Relaxed point defects in AgNa3Y4S4Se4 (C2/m)

Each is one defect in a periodic cell, named by the atoms that it adds and removes. Nearby atoms may have rearranged, and its site needn't be the most stable one. Unless it was free, the lattice is the bulk crystal's, which may come from another functional.

S in place of one Y atom (Ag4Na12S17Se16Y15, charge +1), relaxed in r2SCAN:
64
Lattice="-4.7742 -8.0954 6.5853 -4.7742 8.0954 6.5853 -9.5008 0 -6.6575" pbc="T T T"
Ag -9.256 0.204 -6.2
Y -11.797 0.022 -3.463
Y -4.795 0.009 -3.311
S -9.735 -4.048 -1.71
Se -13.038 -1.915 -1.739
S -9.702 0.021 -1.686
S -2.622 -0.028 -1.669
S -9.679 4.053 -1.68
Ag -7.523 -4.063 -0.216
Ag -7.569 4.045 -0.222
Na -14.243 -4.047 -0.109
Y -10.692 -2.006 -0.088
Y -10.581 2.089 -0.096
Na -14.286 4.05 -0.054
Na -7.121 -0.002 -0.03
Ag -14.037 -0.195 0.412
S -11.66 -4.046 1.51
S -11.682 0.049 1.495
S -11.664 4.047 1.513
Se -8.386 -6.079 1.613
Se -8.386 -2.021 1.611
S -4.527 0.011 1.578
Se -8.348 2.017 1.638
Se -8.347 6.076 1.638
S -4.399 4.034 1.916
Y -16.567 -0.03 3.124
Na -13.105 -5.981 3.246
Na -13.099 -2.107 3.243
Na -13.077 2.051 3.208
Na -13.078 6.043 3.209
Y -9.512 -4.047 3.266
Y -2.4 -4.048 3.288
Na -5.951 -2.014 3.257
Y -9.567 -0.01 3.275
Na -6.024 1.93 3.318
Y -9.517 4.048 3.266
S -2.867 4.038 3.34
Se -17.812 1.919 4.844
Se -3.508 2.253 4.753
Se -3.493 5.848 4.766
S -14.473 -0.017 4.902
S -7.396 0.025 4.915
Se -10.703 2.054 4.906
Se -10.704 6.041 4.904
Se -10.657 -6.025 4.963
S -7.353 -4.051 4.99
Se -10.653 -2.07 4.959
S -7.353 4.045 4.958
Y -8.245 -6.149 6.521
Y -15.358 -2.084 6.491
Y -8.236 -1.951 6.528
Y -15.467 2.005 6.499
Na -11.896 -0.001 6.553
Y -8.368 2.043 6.553
Y -8.369 6.049 6.553
S -16.461 -0.052 8.083
Se -6.012 -6.012 8.224
Se -6.002 -2.088 8.234
S -9.299 -0.013 8.164
Se -5.977 2.014 8.169
S -9.285 4.047 8.207
Se -5.978 6.081 8.17
Na -10.726 2.009 9.844
Na -10.79 -1.937 9.909

S in place of one Y atom (Ag4Na12S17Se16Y15, charge -1), loosely relaxed in r2SCAN:
64
Lattice="-4.7742 -8.0954 6.5853 -4.7742 8.0954 6.5853 -9.5008 0 -6.6575" pbc="T T T"
Ag -9.289 0.006 -6.338
Y -11.839 0.068 -3.362
Y -4.782 -0.005 -3.282
Se -12.981 -2.043 -1.752
S -9.713 -4.091 -1.682
S -2.618 -0.038 -1.65
Se -13.017 1.978 -1.699
S -9.717 4.068 -1.658
S -9.666 -0.018 -1.64
Se -13.185 6.242 -1.454
Ag -7.661 4.02 -0.189
Na -14.228 -4.124 -0.052
Y -10.678 -2.038 -0.054
Ag -13.84 0.071 -0.051
Y -10.689 2.065 -0.121
Na -14.262 3.97 -0.082
Y -10.687 6.001 -0.065
Na -7.095 0.001 -0.001
Y -3.429 1.945 -0.018
Se -15.228 -1.791 1.261
S -11.649 -4.075 1.543
Se -8.368 -6.091 1.631
Se -8.344 -2.056 1.629
S -11.659 -0.028 1.565
S -4.526 0.001 1.597
Se -1.146 1.925 1.582
S -11.685 4.013 1.571
Se -1.239 -2.06 1.664
Se -8.335 2.014 1.654
Se -8.363 6.07 1.664
Na -13.096 1.949 3.228
Na -13.091 6.062 3.233
Na -13.133 -5.988 3.292
Y -9.496 -4.065 3.284
Na -13.11 -2.133 3.271
Na -5.916 -2.027 3.299
Y -9.533 -0.015 3.265
Y -9.517 4.036 3.258
Na -5.918 1.951 3.378
Na -5.965 6.124 3.352
Se -17.772 1.944 4.825
Se -10.636 -2.06 4.935
S -14.51 -0.062 4.912
S -7.397 0.017 4.916
Se -10.688 2.031 4.92
Se -10.687 6.028 4.943
Se -10.637 -6.023 4.992
S -7.32 -4.05 4.997
S -7.352 4.035 4.972
Ag -12.276 4.001 6.346
Y -15.476 1.968 6.526
Y -8.266 -1.962 6.581
Na -11.919 -0.036 6.565
Y -8.341 2.013 6.576
Y -8.337 6.052 6.592
S -9.35 -4.005 8.166
S -16.449 -0.004 8.18
S -9.37 0.009 8.151
Se -6.015 1.924 8.23
S -9.296 4.031 8.192
S -7.775 -3.136 9.217
Y -7.215 -0.193 9.831
Na -10.715 2.026 9.863
Y -7.148 3.975 9.856

S in place of one Y atom (Ag4Na12S17Se16Y15, charge -3), loosely relaxed in r2SCAN:
64
Lattice="-4.7742 -8.0954 6.5853 -4.7742 8.0954 6.5853 -9.5008 0 -6.6575" pbc="T T T"
Se -10.493 1.649 -5.229
Na -8.306 -1.986 -3.379
Y -11.83 0.064 -3.357
Y -4.725 0.01 -3.267
S -9.683 -4.046 -1.652
Se -12.958 -2.065 -1.746
Se -13.018 1.977 -1.682
Se -5.909 -2.041 -1.633
S -9.664 -0.001 -1.622
S -2.64 0.005 -1.58
S -9.685 4.057 -1.624
Ag -7.457 -4.052 -0.248
Ag -7.581 4.014 -0.236
Y -10.716 2.067 -0.101
Y -10.715 6.038 -0.092
Y -10.698 -2 -0.039
Y -3.553 -2.008 0.044
Na -7.11 0.036 0.022
Ag -13.732 0.061 -0.014
Na -14.33 -4.048 0.059
Se -15.262 -1.651 1.346
S -5.215 4.005 1.353
Se -8.343 -6.054 1.64
S -11.655 -4.045 1.553
Se -8.343 -2.045 1.639
S -11.601 0.007 1.607
S -4.552 0.026 1.644
S -11.688 4.048 1.582
Se -8.372 2.03 1.672
Se -8.376 6.066 1.676
Y -16.607 -0.08 3.232
Na -13.082 1.987 3.207
Na -13.169 -5.992 3.266
Y -9.514 -4.044 3.315
Na -13.167 -2.096 3.268
Y -9.5 -0.015 3.319
Y -9.516 4.048 3.288
Na -5.935 -6.102 3.362
Na -5.935 -2 3.359
Na -5.944 1.977 3.409
Na -5.944 6.104 3.409
Se -17.732 2.059 4.841
Se -10.661 -6.063 4.915
Se -17.795 -1.976 4.918
Se -10.665 -2.03 4.912
S -7.337 -4.05 4.967
S -14.438 0.002 4.967
S -7.409 0.002 4.999
Se -10.684 2.043 4.953
S -7.372 4.044 5.007
Y -15.471 2.006 6.545
Na -4.744 4.04 6.53
Ag -18.531 -0.068 6.569
Na -11.884 -0.037 6.608
Y -8.328 2.006 6.629
Y -8.28 -5.978 6.72
Y -8.29 -2.109 6.703
S -16.38 0.01 8.199
S -9.331 -0.033 8.23
Se -6.02 2.057 8.249
S -9.331 4.046 8.211
Se -6.018 6.026 8.248
S -7.998 -4 8.571
Y -7.148 4.043 9.853

S in place of one Y atom (Ag4Na12S17Se16Y15, charge -5), loosely relaxed in r2SCAN:
64
Lattice="-4.7742 -8.0954 6.5853 -4.7742 8.0954 6.5853 -9.5008 0 -6.6575" pbc="T T T"
Y -11.878 0.062 -3.361
Se -12.92 -2.078 -1.776
Se -12.932 2.147 -1.804
S -9.673 -4.104 -1.662
S -9.665 -0.021 -1.679
S -2.646 -0.035 -1.586
S -9.573 4.04 -1.549
Se -13.243 6.493 -1.118
Ag -13.661 0.282 -0.243
Ag -7.434 3.994 -0.216
Y -10.668 -2.06 -0.081
Y -10.678 2.053 -0.113
Na -14.252 4.017 -0.094
Y -10.737 6.023 -0.068
Na -14.33 -4.012 0.013
Y -3.56 -2.051 0.023
Na -7.124 0.03 -0.037
Y -3.638 2.044 0.046
Ag -0.446 0.173 0.14
Se -15.073 -1.416 1.036
S -5.246 3.833 1.092
S -11.644 -4.073 1.523
S -11.567 -0.034 1.534
Se -8.317 -2.087 1.604
S -4.589 -0.058 1.623
S -11.696 3.988 1.588
Se -1.307 -2.088 1.719
Se -8.401 1.967 1.686
Se -1.301 2.056 1.666
Se -8.376 6.028 1.69
Na -13.151 -6.025 3.194
Na -13.233 -2.136 3.181
Na -13.112 1.904 3.191
Na -13.085 6.072 3.158
Y -9.475 8.057 3.246
Y -9.505 -4.081 3.292
Y -9.5 -0.051 3.303
Na -5.892 2.059 3.272
Y -16.635 3.949 3.255
Y -9.518 4.003 3.261
Na -5.623 5.729 3.282
Na -5.959 -1.998 3.447
Se -10.678 -6.151 4.767
Se -10.649 -2.062 4.838
S -14.456 -0.083 4.929
S -7.406 0.002 4.943
Se -17.757 1.996 4.882
Se -10.698 2.012 4.92
Se -10.688 6.018 4.924
S -7.33 -4.108 4.989
S -7.373 4.024 4.995
Na -11.884 -0.11 6.548
Y -15.472 1.947 6.504
Y -8.3 1.928 6.602
Ag -11.548 3.992 6.833
Y -8.261 -2.181 6.869
S -16.364 0.024 8.206
S -9.423 0.045 8.158
Se -13.094 2.015 8.178
S -9.331 4.018 8.218
Se -6.05 2.022 8.267
S -7.735 -2.879 9.316
Y -7.191 -0.385 9.831
Na -10.693 1.928 9.963

S in place of one Y atom (Ag4Na12S17Se16Y15, charge -2, atomic moments summing to 0.8 μB), loosely relaxed in r2SCAN:
64
Lattice="-4.7742 -8.0954 6.5853 -4.7742 8.0954 6.5853 -9.5008 0 -6.6575" pbc="T T T"
Se -10.491 1.701 -5.218
Y -4.746 0.009 -3.265
Y -11.83 0.081 -3.342
S -9.688 -4.045 -1.669
Se -12.966 -2.034 -1.736
S -9.707 4.057 -1.66
Se -5.91 -2.047 -1.628
S -9.655 0.001 -1.635
S -2.627 0.008 -1.588
Se -13.029 1.948 -1.643
Ag -7.491 -4.056 -0.212
Y -10.678 2.067 -0.1
Na -14.235 4.046 -0.125
Ag -7.706 4.041 -0.132
Na -14.277 -4.047 0.017
Y -10.669 -1.997 -0.035
Y -3.563 -2.009 0.022
Na -7.098 0.036 0.019
Ag -13.928 0.108 0.002
Se -15.259 -1.702 1.362
S -5.172 4.019 1.352
S -11.64 -4.046 1.538
Se -8.34 -6.065 1.642
Se -8.334 -2.035 1.637
S -11.626 0.006 1.583
S -4.531 0.031 1.639
S -11.664 4.047 1.574
Se -1.229 -2.032 1.66
Se -8.359 2.018 1.682
Se -8.36 6.078 1.681
Y -16.596 -0.083 3.236
Na -13.068 1.989 3.214
Y -16.635 4.039 3.211
Na -13.068 6.104 3.213
Na -5.934 -6.104 3.336
Na -13.123 -5.984 3.266
Y -9.503 -4.042 3.3
Na -13.123 -2.098 3.262
Na -5.937 -1.993 3.341
Y -9.519 -0.021 3.319
Y -9.5 4.052 3.294
Na -5.936 1.965 3.4
Na -5.936 6.102 3.391
Se -10.658 -6.05 4.918
Se -10.661 -2.043 4.92
Se -17.745 2.025 4.856
S -7.324 -4.052 4.963
Se -17.805 -1.942 4.951
S -14.426 -0.003 4.955
S -7.403 -0.006 4.996
Se -10.679 2.047 4.956
S -7.349 4.043 5.01
Y -15.45 -2.06 6.497
Y -15.446 2 6.544
Ag -18.751 -0.115 6.575
Na -11.877 -0.036 6.605
Y -8.331 2.004 6.616
Y -8.283 -5.989 6.682
Y -8.287 -2.111 6.679
S -16.408 0.007 8.171
S -9.307 -0.039 8.225
Se -6.002 2.03 8.248
S -9.292 4.05 8.22
S -7.971 -4.028 8.588

S in place of one Y atom (Ag4Na12S17Se16Y15, charge -4, atomic moments summing to 0.7 μB), relaxed in r2SCAN:
64
Lattice="-4.7742 -8.0954 6.5853 -4.7742 8.0954 6.5853 -9.5008 0 -6.6575" pbc="T T T"
Y -11.876 0.067 -3.369
Se -12.965 -2.059 -1.765
Se -12.947 2.138 -1.801
S -9.699 -4.093 -1.657
S -9.686 -0.023 -1.666
S -2.664 -0.029 -1.606
S -9.525 4.039 -1.506
Se -13.251 6.424 -1.262
Ag -13.609 0.242 -0.2
Y -10.691 -2.058 -0.074
Y -10.678 2.063 -0.113
Na -14.253 4.015 -0.096
Ag -7.368 4.006 -0.127
Y -10.745 6.014 -0.081
Na -14.311 -4.053 -0.015
Na -7.136 0.004 -0.032
Ag -0.493 0.088 0.04
Y -3.628 2.036 0.047
Se -15.107 -1.489 1.078
S -5.14 3.905 1.201
S -11.667 -4.072 1.534
Se -8.344 -2.085 1.606
S -4.589 -0.052 1.618
S -11.603 -0.028 1.552
Se -1.271 2.001 1.621
S -11.704 3.998 1.582
Se -1.298 -2.087 1.716
Se -8.4 1.962 1.684
Se -8.401 6.047 1.689
Na -13.163 -6.031 3.211
Na -13.204 -2.149 3.228
Na -13.118 1.946 3.222
Na -13.092 6.074 3.188
Y -9.52 -4.082 3.292
Y -9.51 -0.047 3.306
Na -5.902 2.043 3.284
Y -16.64 3.96 3.253
Y -9.521 4.006 3.261
Na -5.67 5.795 3.254
Y -9.519 8.065 3.254
Na -5.97 -1.993 3.403
Se -10.692 -6.132 4.805
Se -10.644 -2.06 4.864
S -14.47 -0.073 4.924
Se -17.767 1.984 4.863
Se -10.698 2.013 4.924
Se -10.698 6.012 4.927
S -7.339 -4.096 4.992
S -7.412 -0.018 4.957
S -7.372 4.017 4.997
Y -15.49 1.958 6.511
Na -11.901 -0.093 6.559
Y -8.319 1.937 6.594
Y -8.336 6.049 6.597
Y -8.273 -2.152 6.796
Ag -11.559 3.997 6.845
S -16.395 0.008 8.186
S -9.399 0.003 8.175
Se -13.123 2.016 8.184
S -9.33 4.015 8.214
Se -6.039 2.006 8.257
S -7.395 -2.839 9.226
Y -7.169 -0.286 9.844
Na -10.718 1.932 9.942

Se in place of one Na atom (Ag4Na11S16Se17Y16, charge +1), loosely relaxed in r2SCAN:
64
Lattice="-4.7742 -8.0954 6.5853 -4.7742 8.0954 6.5853 -9.5008 0 -6.6575" pbc="T T T"
Se -8.856 0.837 -3.741
Se -13.005 -6.025 -1.677
S -9.706 -3.996 -1.691
Se -13.002 -1.974 -1.694
Se -5.94 -2.001 -1.675
Se -12.994 2.015 -1.716
S -2.615 0.011 -1.603
S -9.693 0.108 -1.559
S -9.739 4.092 -1.64
Ag -7.446 -4.063 -0.225
Y -10.621 -5.99 -0.062
Na -14.176 -3.953 -0.03
Y -3.619 -2.052 0.01
Y -10.681 -2.048 0.007
Na -7.076 0.04 0.048
Y -3.638 2.041 -0.033
Y -10.719 2.129 0.021
Ag -13.973 0.043 0.203
S -11.632 -3.996 1.532
Se -15.394 -6.022 1.622
Se -8.334 -6.036 1.64
Se -15.477 -1.975 1.612
Se -8.343 -2.015 1.63
Se -1.287 -2.008 1.629
S -11.649 0.022 1.556
S -4.557 0.027 1.618
Se -8.363 2.08 1.645
S -11.696 4.089 1.582
Se -8.371 6.076 1.636
Y -16.637 0.039 3.243
Na -13.108 5.916 3.174
Na -5.934 6.004 3.219
Y -9.485 -8.085 3.276
Na -5.929 -5.978 3.255
Y -16.639 -3.99 3.291
Y -9.513 -4.023 3.283
Y -2.396 -4.029 3.264
Na -13.057 -2.047 3.263
Na -5.948 -1.996 3.335
Y -9.494 0.014 3.294
Y -2.422 -0.029 3.281
Na -13.079 2.014 3.253
Na -5.944 2.052 3.324
Y -9.514 4.082 3.302
Se -10.669 -6.066 4.897
Se -17.788 -2.005 4.901
Se -10.654 -2.035 4.947
Se -10.675 2.055 4.929
S -7.323 -4.065 5.011
S -14.467 0.03 4.956
S -7.374 0.016 4.976
S -7.356 4.066 4.992
Ag -12.203 -4.168 6.134
Y -15.419 -2.025 6.535
Y -8.309 -2.01 6.593
Na -11.87 0.001 6.585
Y -8.343 2.024 6.594
Na -4.817 4.059 6.56
S -16.389 0.071 8.116
S -9.205 -4.067 8.234
S -9.306 0.001 8.214
Se -5.988 2.023 8.24
S -9.324 4.057 8.213
Ag -9.798 0.02 12.433

Se in place of one Na atom (Ag4Na11S16Se17Y16, charge +3), loosely relaxed in r2SCAN:
64
Lattice="-4.7742 -8.0954 6.5853 -4.7742 8.0954 6.5853 -9.5008 0 -6.6575" pbc="T T T"
Na -8.292 1.989 -3.288
S -9.777 -4.051 -1.685
Se -13.119 -2.09 -1.652
S -9.777 0.002 -1.707
S -9.747 4.048 -1.709
S -2.593 0.02 -1.62
Ag -7.589 4.04 -0.214
Y -10.679 -2.01 -0.055
Na -7.18 -0.001 -0.061
Y -3.645 1.933 0.011
Y -10.726 2.022 -0.035
Y -10.699 6.07 -0.046
Ag -13.851 7.783 0.264
S -11.811 -4.054 1.48
S -11.704 4.068 1.528
Se -8.358 -6.008 1.631
Se -8.375 -2.099 1.617
S -11.669 -0.016 1.553
S -4.552 0.006 1.604
Se -8.377 2.025 1.593
Se -8.359 6.074 1.594
Se -1.258 -1.96 1.663
Y -9.763 -4.051 3.081
Na -5.948 -1.954 3.175
Y -9.528 -0.011 3.232
Na -13.071 2.051 3.217
Na -5.983 2.111 3.224
Y -9.535 4.049 3.244
Y -16.616 4.071 3.175
Na -13.063 -1.961 3.251
Y -2.422 4.071 3.33
Na -13.094 6.024 3.279
Na -5.978 6.05 3.261
Y -2.493 -0.093 3.385
Se -17.826 -1.968 4.829
Se -10.635 -6.004 4.912
Se -10.612 -2.1 4.921
S -14.552 0.036 4.907
S -7.355 -0.027 4.942
Se -10.678 2.018 4.898
Se -3.555 2.01 4.902
Se -10.68 6.088 4.893
S -7.353 4.053 4.958
Se -3.695 -5.962 5.076
S -6.899 -4.104 5.146
Ag -5.122 0.079 6.329
Se -5.047 -4.296 6.395
Na -11.915 0.002 6.544
Y -15.402 2.044 6.544
Y -8.337 2.045 6.533
Y -8.345 6.064 6.529
Y -8.364 -1.964 6.62
Na -4.776 4.053 6.586
Ag -11.436 4.069 6.68
Se -5.858 -5.982 8.076
S -9.239 -4.058 8.141
Se -5.932 -2.084 8.179
S -16.431 0.038 8.153
S -9.293 0.003 8.179
S -9.306 4.041 8.21
Se -6.011 2.004 8.255
Y -7.094 -0.088 9.78
Y -14.263 0.006 9.846
Na -10.725 1.874 9.766

Se in place of one Na atom (Ag4Na11S16Se17Y16, charge -1), loosely relaxed in r2SCAN:
64
Lattice="-4.7742 -8.0954 6.5853 -4.7742 8.0954 6.5853 -9.5008 0 -6.6575" pbc="T T T"
Se -9.828 2.363 -3.989
Y -11.67 0.115 -3.45
Y -11.859 -3.998 -3.379
Na -8.308 -1.97 -3.298
Y -4.767 -0.007 -3.299
Se -12.992 -1.933 -1.76
S -9.69 -4.041 -1.667
S -2.673 -0.013 -1.651
Se -12.992 2.005 -1.73
S -9.678 -0.062 -1.517
S -9.716 4.148 -1.514
Ag -7.498 -4.012 -0.213
Y -3.82 2.04 -0.087
Na -14.259 4.011 -0.068
Y -10.686 -6.035 -0.022
Na -14.231 -4.041 -0.04
Y -10.708 -2.012 -0.03
Y -3.566 -2.007 0.026
Na -7.182 0 -0.041
Y -10.662 2.025 -0.034
Y -10.717 6.094 0.012
Ag -13.858 0.016 0.143
S -11.646 -4.007 1.525
Se -8.359 -6.051 1.644
S -11.684 0.023 1.626
S -4.554 0.014 1.635
S -11.693 4.042 1.594
Se -15.466 6.023 1.578
Se -8.362 6.043 1.65
Se -8.351 -2.019 1.668
Se -8.348 2.043 1.667
Y -16.633 0.022 3.227
Na -5.965 -6.046 3.331
Y -16.621 -3.988 3.281
Y -9.561 -4.031 3.261
Na -13.09 -2.088 3.252
Na -5.936 -1.992 3.314
Y -9.509 0.005 3.311
Na -13.09 2.034 3.252
Na -5.932 1.984 3.336
Y -9.52 4.051 3.305
Na -5.989 6.084 3.307
Se -10.808 -6.068 4.82
Se -17.74 2.084 4.811
Se -17.83 -2.036 4.851
S -7.411 -4.036 4.974
Se -10.691 -2.028 4.959
S -14.49 0.012 4.963
S -7.39 0.007 4.998
Se -10.686 2.043 4.953
S -7.349 4.045 4.999
Se -10.682 6.041 4.957
Ag -12.174 -4.146 6.219
Ag -18.228 -0.068 6.483
Y -8.337 -2.025 6.591
Na -11.92 0 6.599
Y -8.353 2.039 6.606
Se -5.999 -6.741 7.314
S -9.232 -4.074 8.243
Se -5.993 -1.986 8.222
S -16.403 0.001 8.196
S -9.331 0 8.214
Se -5.99 1.994 8.217
S -9.301 4.06 8.216

Se in place of one Na atom (Ag4Na11S16Se17Y16, charge -3), loosely relaxed in r2SCAN:
64
Lattice="-4.7742 -8.0954 6.5853 -4.7742 8.0954 6.5853 -9.5008 0 -6.6575" pbc="T T T"
Y -11.848 -4.011 -3.382
Y -11.419 0.131 -3.415
Na -8.299 -2.081 -3.239
Se -9.437 2.056 -2.972
Se -12.995 -1.941 -1.807
Se -12.913 1.979 -1.759
S -2.651 -0.049 -1.678
Se -5.933 1.937 -1.741
S -9.764 -4.101 -1.627
S -9.583 -0.414 -1.391
Ag -7.527 -3.99 -0.254
Y -10.404 2.066 -0.332
Na -14.189 3.964 -0.109
Y -10.781 -6.05 0.018
Y -3.518 -2.001 -0.007
Na -7.123 -0.073 0
Y -3.752 2.027 -0.003
Y -10.864 -2.068 0.067
Ag -13.819 0.017 0.081
Y -10.958 6.195 0.129
Se -15.402 6.031 1.533
Se -8.387 -6.053 1.62
S -11.732 -4.07 1.62
S -4.49 -0.033 1.625
S -11.669 0.06 1.603
Se -8.297 2.032 1.629
S -11.692 4.004 1.58
Se -8.462 6.085 1.645
S -11.747 -7.994 1.688
Se -8.395 -2.077 1.68
Y -16.258 -4.221 3.123
Y -9.502 0.02 3.246
Na -13.088 2.031 3.238
Y -9.506 4.029 3.229
Na -5.973 6.014 3.245
Na -6.002 -6.079 3.34
Y -9.577 -4.074 3.29
Na -5.93 -1.994 3.26
Na -13.106 -1.893 3.282
Y -16.668 -0.021 3.259
Na -5.849 1.996 3.303
Y -9.53 8.075 3.275
Se -17.804 2.066 4.808
S -7.418 -4.011 4.938
Se -10.676 -1.999 4.937
Se -10.677 2.039 4.932
S -7.395 -0.003 4.96
S -14.559 0.084 4.997
S -7.335 4.02 4.966
Se -10.653 5.987 4.951
S -14.539 -3.502 5.115
Ag -12.244 -4.224 5.511
Na -4.743 -3.975 6.518
Y -8.331 -2.049 6.601
Na -11.991 -0.008 6.569
Y -8.333 2.022 6.571
Ag -18.594 0.007 6.676
Se -6.098 -6.179 7.624
Se -5.939 -1.943 8.184
S -9.331 0.005 8.185
Se -5.995 1.979 8.223
S -9.26 4.049 8.192
S -9.168 -4.037 8.268
Se -8.355 -2.028 11.485

Se in place of one Na atom (Ag4Na11S16Se17Y16, charge +2, atomic moments summing to 0.7 μB), loosely relaxed in r2SCAN:
64
Lattice="-4.7742 -8.0954 6.5853 -4.7742 8.0954 6.5853 -9.5008 0 -6.6575" pbc="T T T"
Na -8.298 2.005 -3.348
Se -13.037 2.02 -1.767
S -9.734 -4.034 -1.69
Se -13.115 -2.107 -1.659
S -9.773 0.005 -1.72
S -9.729 4.039 -1.719
S -2.608 0.039 -1.595
Ag -7.545 4.057 -0.208
Y -10.698 -2.027 -0.072
Na -7.183 -0.01 -0.068
Na -14.271 4.053 -0.073
Y -3.711 1.941 0.019
Y -10.708 2.022 -0.047
Ag -13.851 7.841 0.239
S -11.768 -4.069 1.479
S -11.649 -0.013 1.542
S -11.686 4.063 1.524
Se -8.342 -6.011 1.631
Se -8.375 -2.096 1.611
S -4.578 -0.006 1.617
Se -8.371 2.024 1.592
Se -8.346 6.07 1.606
Se -1.251 -1.952 1.658
Y -9.729 -4.056 3.093
Na -13.073 -1.981 3.205
Na -5.962 -1.982 3.213
Y -16.62 0.018 3.217
Y -9.524 -0.012 3.238
Na -13.065 2.028 3.207
Y -16.609 4.017 3.204
Y -9.531 4.045 3.244
Na -5.983 2.096 3.256
Na -13.096 6.035 3.27
Na -5.964 6.086 3.292
Y -2.513 -0.124 3.408
Se -10.679 -6.009 4.896
Se -10.616 -2.109 4.917
Se -17.804 -1.993 4.859
S -14.459 -0.014 4.921
S -7.362 -0.019 4.95
Se -17.756 1.995 4.862
Se -10.668 2.023 4.891
Se -10.676 6.079 4.888
S -7.357 4.062 4.962
S -7.075 -4.08 5.136
Ag -5.053 0.014 6.309
Se -5.28 -4.316 6.415
Y -15.445 -2.03 6.529
Na -11.908 0.005 6.538
Y -15.409 2.025 6.478
Y -8.339 2.046 6.544
Y -8.355 6.068 6.531
Y -8.377 -1.929 6.661
Ag -11.47 4.052 6.678
Se -5.904 -5.993 8.052
S -16.409 0.025 8.148
S -9.254 -4.048 8.167
Se -5.993 -1.97 8.249
S -9.329 0.036 8.189
Se -5.989 2.004 8.2
S -9.3 4.05 8.205
Na -10.695 1.915 9.839
Y -7.183 -3.982 9.909
Y -14.255 0.007 9.851

Se in place of one Na atom (Ag4Na11S16Se17Y16, charge -2, atomic moments summing to 0.7 μB), loosely relaxed in r2SCAN:
64
Lattice="-4.7742 -8.0954 6.5853 -4.7742 8.0954 6.5853 -9.5008 0 -6.6575" pbc="T T T"
Y -11.527 0.113 -3.404
Se -9.521 2.176 -3.266
Na -8.305 -2.041 -3.238
Se -12.976 -1.942 -1.781
S -2.651 -0.034 -1.661
Se -5.923 1.931 -1.727
Se -12.942 1.984 -1.749
S -9.737 -4.08 -1.631
S -9.598 -0.275 -1.418
Ag -7.482 -4.019 -0.241
Y -10.493 2.056 -0.235
Na -14.234 -3.973 -0.122
Na -14.206 3.974 -0.1
Y -10.753 -6.044 0.015
Y -10.788 -2.054 0.043
Y -3.522 -2.008 0.005
Na -7.114 -0.048 0.02
Y -3.735 2.022 -0.008
Ag -13.852 0.009 0.107
Y -10.914 6.193 0.127
Se -15.41 6.052 1.55
Se -8.374 -6.062 1.624
S -11.695 -4.045 1.604
S -4.487 -0.026 1.646
S -11.66 0.068 1.589
Se -8.326 2.034 1.632
S -11.699 3.999 1.588
S -11.739 -8.002 1.683
Se -8.364 -2.065 1.68
Se -8.449 6.077 1.65
Y -16.394 -4.15 3.149
Na -13.083 2.031 3.245
Y -9.513 4.029 3.249
Y -16.614 4.085 3.202
Na -5.995 -6.077 3.334
Y -9.55 -4.07 3.278
Na -5.917 -2.01 3.296
Na -13.11 -1.916 3.272
Y -16.665 -0.012 3.254
Y -9.498 0.024 3.256
Na -5.89 2.006 3.295
Na -5.982 6.024 3.254
Y -9.523 8.068 3.274
Se -17.793 2.069 4.82
Se -10.674 -2.013 4.927
Se -10.676 2.034 4.939
S -7.404 -4.034 4.961
S -7.393 -0.007 4.964
S -14.548 0.056 4.998
S -7.338 4.024 4.975
Se -10.655 6.005 4.96
S -14.554 -3.637 5.158
Ag -12.232 -4.242 5.461
Y -8.333 -2.04 6.599
Ag -18.533 -0.052 6.591
Na -11.971 -0.02 6.564
Y -8.339 2.019 6.58
Se -6.027 -6.264 7.642
Se -5.953 -1.963 8.201
S -9.331 -0.002 8.192
Se -5.99 1.977 8.227
S -9.262 4.048 8.205
S -9.202 -4.045 8.254
Se -8.333 -2.058 11.474

Se in place of one Ag atom (Ag3Na12S16Se17Y16, charge +3), loosely relaxed in r2SCAN:
64
Lattice="-4.7742 -8.0954 6.5853 -4.7742 8.0954 6.5853 -9.5008 0 -6.6575" pbc="T T T"
Se -9.328 -0.002 -6.304
Se -10.575 -1.851 -5.12
Se -10.578 1.851 -5.116
Y -11.943 -4.125 -3.281
Y -11.951 0.001 -3.271
Y -11.945 4.122 -3.279
Y -4.539 -0.005 -3.165
Na -8.291 2.108 -3.224
S -9.736 -4.028 -1.707
Se -13.025 -2.027 -1.724
S -9.72 -0.001 -1.68
Se -13.025 2.028 -1.724
S -9.732 4.031 -1.704
S -2.484 -0.001 -1.571
Ag -7.475 4.088 -0.215
Y -10.694 -1.98 -0.011
Na -7.127 -0.001 -0.02
Y -10.696 1.98 -0.011
S -11.678 -4.071 1.523
S -11.677 4.07 1.524
Se -15.477 -2.08 1.607
Se -8.348 -2.057 1.592
S -11.672 0.001 1.576
S -4.496 0.001 1.579
Se -15.476 2.076 1.602
Se -8.349 2.053 1.594
Se -8.417 6.122 1.611
Y -9.505 -4.041 3.245
Na -13.041 -1.997 3.22
Na -5.946 -2.041 3.246
Y -16.581 -0.001 3.153
Y -9.525 -0.004 3.248
Na -13.042 1.99 3.214
Na -5.949 2.039 3.248
Y -9.506 4.039 3.248
Na -13.058 5.984 3.364
Se -10.651 -6.096 4.884
Se -10.664 -2.073 4.931
Se -17.832 -1.942 4.89
S -7.346 0.001 4.93
Se -17.83 1.941 4.891
Se -10.666 2.07 4.931
Se -10.648 6.091 4.889
S -7.335 -4.071 4.958
S -14.506 0 4.97
S -7.333 4.071 4.96
Ag -12.274 3.971 6.37
Y -8.377 -6.051 6.549
Y -15.413 -2.1 6.477
Na -11.868 -0.004 6.539
Ag -5.254 -0.01 6.539
Y -15.411 2.1 6.477
Na -4.761 -4.011 6.555
Y -8.307 -2.04 6.553
Y -8.309 2.04 6.553
Na -4.761 4.011 6.553
Y -8.377 6.05 6.552
S -16.931 0.004 7.96
S -9.217 -4.087 8.208
S -9.268 0.001 8.158
Se -13.19 1.965 8.2
S -9.218 4.087 8.21
Na -10.712 -2.05 9.792
Na -10.711 2.05 9.793
